Relaxed crystal structures

Hf5ZnSb2 (I4/mcm), relaxed in r2SCAN:
{"group": "I4/mcm", "cell": {"a": 10.915, "c": 5.524}, "sites": [["Hf", "4b", 0, 0.5, 0.25], ["Hf", "16k", 0.0749, 0.2144, 0], ["Zn", "4a", 0, 0, 0.25], ["Sb", "8h", 0.1645, 0.6645, 0]]}

Zn2Sn2Sb3As (C2), relaxed in r2SCAN:
{"group": "C2", "cell": {"a": 13.878, "b": 6.207, "c": 6.199, "beta": 116.41}, "sites": [["Zn", "4c", 0.119, 0, 0.8544], ["Sn", "4c", 0.1219, 0.5255, 0.3824], ["Sb", "2a", 0, 0.24, 0], ["Sb", "4c", 0.2496, 0.2634, 0.7784], ["As", "2b", 0, 0.7844, 0.5]]}

Tb5Zn2Sb (I4/mcm), relaxed in r2SCAN:
{"group": "I4/mcm", "cell": {"a": 8.131, "c": 12.663}, "sites": [["Tb", "4c", 0, 0, 0], ["Tb", "16l", 0.1547, 0.6547, 0.1436], ["Zn", "8h", 0.3622, 0.8622, 0], ["Sb", "4a", 0, 0, 0.25]]}
